Relaxed surfaces of Mg12O11 (P4/mmm)

Miller indices refer to the conventional cell with roughly a = 3.0 Å, c = 25.6 Å. A slab's termination, or an adsorbate's site, needn't be the most stable one. Unless it was free, the lattice is the bulk crystal's, which may come from another functional.

A (001) slab (12 Mg and 11 O atoms), relaxed in r2SCAN with the first 14 atoms held:
23
Lattice="2.9765 0 0 0 2.9765 0 0 0 37.5533" pbc="T T F"
Mg 0 0 13.471
O 1.488 1.488 13.471
O 0 0 15.572
Mg 1.488 1.488 15.572
Mg 0 0 17.673
O 1.488 1.488 17.673
O 0 0 19.774
Mg 1.488 1.488 19.774
Mg 0 0 21.875
O 1.488 1.488 21.876
O 0 0 23.976
Mg 1.488 1.488 23.977
Mg 0 0 26.076
O 1.488 1.488 26.078
O 0 0 7.147
Mg 1.488 1.488 7.19
Mg 0 0 9.265
O 1.488 1.488 9.273
O 0 0 11.371
Mg 1.488 1.488 11.371
O 0 0 28.186
Mg 1.488 1.488 28.184
Mg 0 0 30.482

A (111) slab (60 Mg and 55 O atoms), relaxed in r2SCAN with the first 42 atoms held:
115
Lattice="4.2094 0 0 2.1047 25.5267 0 0 0 24.6256" pbc="T T F"
O 2.105 3.841 10.471
Mg 4.209 3.841 10.471
Mg 2.105 5.935 10.644
O 4.209 5.934 10.644
O 2.105 8.029 10.817
Mg 4.209 8.027 10.817
Mg 2.105 10.13 10.991
O 4.209 10.121 10.99
Mg 4.209 12.33 11.173
Mg 2.105 14.529 11.355
O 4.209 14.538 11.356
O 2.105 16.63 11.529
Mg 4.209 16.632 11.529
Mg 2.105 18.724 11.702
O 4.209 18.725 11.702
O 2.105 20.818 11.875
Mg 4.209 20.818 11.875
Mg 2.105 22.912 12.049
O 4.209 22.912 12.049
O 2.105 25.006 12.222
Mg 4.209 25.006 12.222
O 2.105 1.573 12.395
Mg 4.209 1.573 12.395
Mg 2.105 3.667 12.568
O 4.209 3.667 12.568
O 2.105 5.761 12.742
Mg 4.209 5.761 12.742
Mg 2.105 7.854 12.915
O 4.209 7.856 12.915
O 2.105 9.947 13.088
Mg 4.209 9.957 13.089
Mg 2.105 12.156 13.271
O 2.105 14.365 13.453
Mg 4.209 14.355 13.453
Mg 2.105 16.459 13.627
O 4.209 16.456 13.626
O 2.105 18.551 13.8
Mg 4.209 18.551 13.8
Mg 2.105 20.645 13.973
O 4.209 20.645 13.973
O 2.105 22.739 14.146
Mg 4.209 22.739 14.146
O 4.209 15.149 7.102
Mg 2.105 15.162 7.14
O 2.105 17.148 7.351
Mg 4.209 17.131 7.366
O 4.209 19.172 7.514
Mg 2.105 19.169 7.555
O 2.105 21.227 7.68
Mg 4.209 21.222 7.721
O 4.209 23.295 7.846
Mg 2.105 23.292 7.888
O 2.105 25.373 8.015
Mg 4.209 25.369 8.057
O 2.105 1.929 8.185
Mg 4.209 1.924 8.227
Mg 2.105 4.007 8.397
O 4.209 4.014 8.355
O 2.105 6.098 8.529
Mg 4.209 6.088 8.569
Mg 2.105 8.163 8.742
O 4.209 8.173 8.703
Mg 4.209 10.209 8.892
O 2.105 10.255 8.899
Mg 2.105 12.371 8.95
Mg 4.209 14.73 9.118
O 2.105 14.676 9.163
Mg 2.105 16.86 9.44
O 4.209 16.845 9.457
O 2.105 18.942 9.632
Mg 4.209 18.941 9.621
Mg 2.105 21.025 9.792
O 4.209 21.024 9.798
O 2.105 23.107 9.965
Mg 4.209 23.107 9.959
Mg 2.105 25.192 10.129
O 4.209 25.192 10.135
Mg 2.105 1.751 10.299
O 4.209 1.753 10.306
Mg 2.105 24.823 14.318
O 4.209 24.825 14.31
Mg 2.105 1.381 14.487
O 4.209 1.384 14.48
O 2.105 3.467 14.649
Mg 4.209 3.464 14.655
Mg 2.105 5.545 14.824
O 4.209 5.549 14.817
O 2.105 7.635 14.991
Mg 4.209 7.628 14.999
Mg 2.105 9.732 15.212
O 4.209 9.734 15.218
O 4.209 14.261 15.545
Mg 2.105 14.3 15.559
Mg 4.209 12.181 15.694
O 2.105 16.326 15.74
Mg 4.209 16.336 15.703
Mg 2.105 18.405 15.876
O 4.209 18.395 15.914
Mg 4.209 20.482 16.047
O 2.105 20.477 16.088
Mg 2.105 22.564 16.22
O 4.209 22.562 16.261
O 2.105 24.646 16.431
Mg 4.209 24.647 16.39
O 2.105 1.199 16.6
Mg 4.209 1.2 16.559
Mg 2.105 3.272 16.728
O 4.209 3.272 16.768
O 2.105 5.333 16.933
Mg 4.209 5.332 16.896
Mg 2.105 7.372 17.07
O 4.209 7.374 17.105
O 2.105 9.411 17.282
Mg 4.209 9.376 17.275
Mg 2.105 11.322 17.914

A (112) slab (60 Mg and 55 O atoms), relaxed in r2SCAN with the first 49 atoms held:
115
Lattice="4.2094 0 0 0 25.7857 0 0 0 26.0583" pbc="T T F"
Mg 0 11.862 10.953
O 0 24.755 10.953
Mg 2.105 24.755 10.953
Mg 0 1.042 11.296
O 2.105 1.042 11.296
O 0 14.049 11.314
Mg 2.105 14.039 11.313
O 0 3.115 11.639
Mg 2.105 3.115 11.639
Mg 0 16.121 11.657
O 2.105 16.119 11.657
Mg 0 5.188 11.982
O 2.105 5.188 11.982
O 0 18.193 12
Mg 2.105 18.193 12
O 0 7.262 12.325
Mg 2.105 7.259 12.324
Mg 0 20.266 12.343
O 2.105 20.266 12.343
Mg 0 9.342 12.669
O 2.105 9.332 12.667
O 0 22.338 12.686
Mg 2.105 22.338 12.686
Mg 2.105 11.519 13.029
Mg 0 24.411 13.029
O 2.105 24.411 13.029
O 0 0.699 13.372
Mg 2.105 0.699 13.372
Mg 0 13.696 13.389
O 2.105 13.705 13.391
Mg 0 2.771 13.715
O 2.105 2.772 13.715
O 0 15.775 13.733
Mg 2.105 15.778 13.734
O 0 4.844 14.058
Mg 2.105 4.844 14.058
Mg 0 17.849 14.077
O 2.105 17.849 14.077
Mg 0 6.916 14.401
O 2.105 6.918 14.401
O 0 19.922 14.42
Mg 2.105 19.922 14.42
O 0 8.988 14.744
Mg 2.105 8.998 14.745
Mg 0 21.995 14.763
O 2.105 21.995 14.763
Mg 0 11.175 15.106
O 0 24.068 15.106
Mg 2.105 24.068 15.106
O 0 15.046 7.121
Mg 2.105 15.054 7.132
Mg 0 16.995 7.539
O 2.105 17.005 7.529
O 0 19 7.861
Mg 2.105 18.997 7.901
Mg 0 21.02 8.233
O 2.105 21.024 8.193
O 0 23.065 8.523
Mg 2.105 23.062 8.565
Mg 2.105 12.349 8.734
Mg 0 25.116 8.901
O 2.105 25.119 8.86
Mg 0 14.503 9.1
O 0 1.395 9.203
Mg 2.105 1.39 9.244
O 2.105 14.431 9.156
O 2.105 3.461 9.545
Mg 0 3.455 9.585
O 0 16.528 9.61
Mg 2.105 16.549 9.594
O 0 5.528 9.89
Mg 2.105 5.518 9.925
Mg 0 18.594 9.946
O 2.105 18.59 9.954
O 2.105 7.585 10.233
Mg 0 7.58 10.273
O 0 20.645 10.289
Mg 2.105 20.649 10.284
O 0 9.647 10.649
Mg 2.105 9.601 10.594
Mg 0 22.704 10.617
O 2.105 22.701 10.624
Mg 0 0.333 15.441
O 2.105 0.337 15.434
O 0 13.391 15.409
Mg 2.105 13.436 15.465
O 0 2.392 15.769
Mg 2.105 2.388 15.774
Mg 0 15.457 15.785
O 2.105 15.452 15.825
Mg 0 4.443 16.113
O 2.105 4.447 16.104
Mg 2.105 17.519 16.134
O 0 17.509 16.168
O 0 6.51 16.449
Mg 2.105 6.489 16.464
Mg 0 19.582 16.473
O 2.105 19.576 16.513
Mg 2.105 21.647 16.814
O 2.105 8.607 16.902
O 0 21.642 16.856
Mg 0 8.535 16.958
Mg 0 23.707 17.157
O 2.105 23.704 17.198
Mg 2.105 10.688 17.324
O 0 25.758 17.535
Mg 2.105 25.761 17.494
Mg 0 2.017 17.825
O 2.105 2.013 17.865
O 0 4.037 18.197
Mg 2.105 4.041 18.158
Mg 0 6.043 18.52
O 2.105 6.032 18.529
O 0 7.991 18.937
Mg 2.105 7.984 18.927
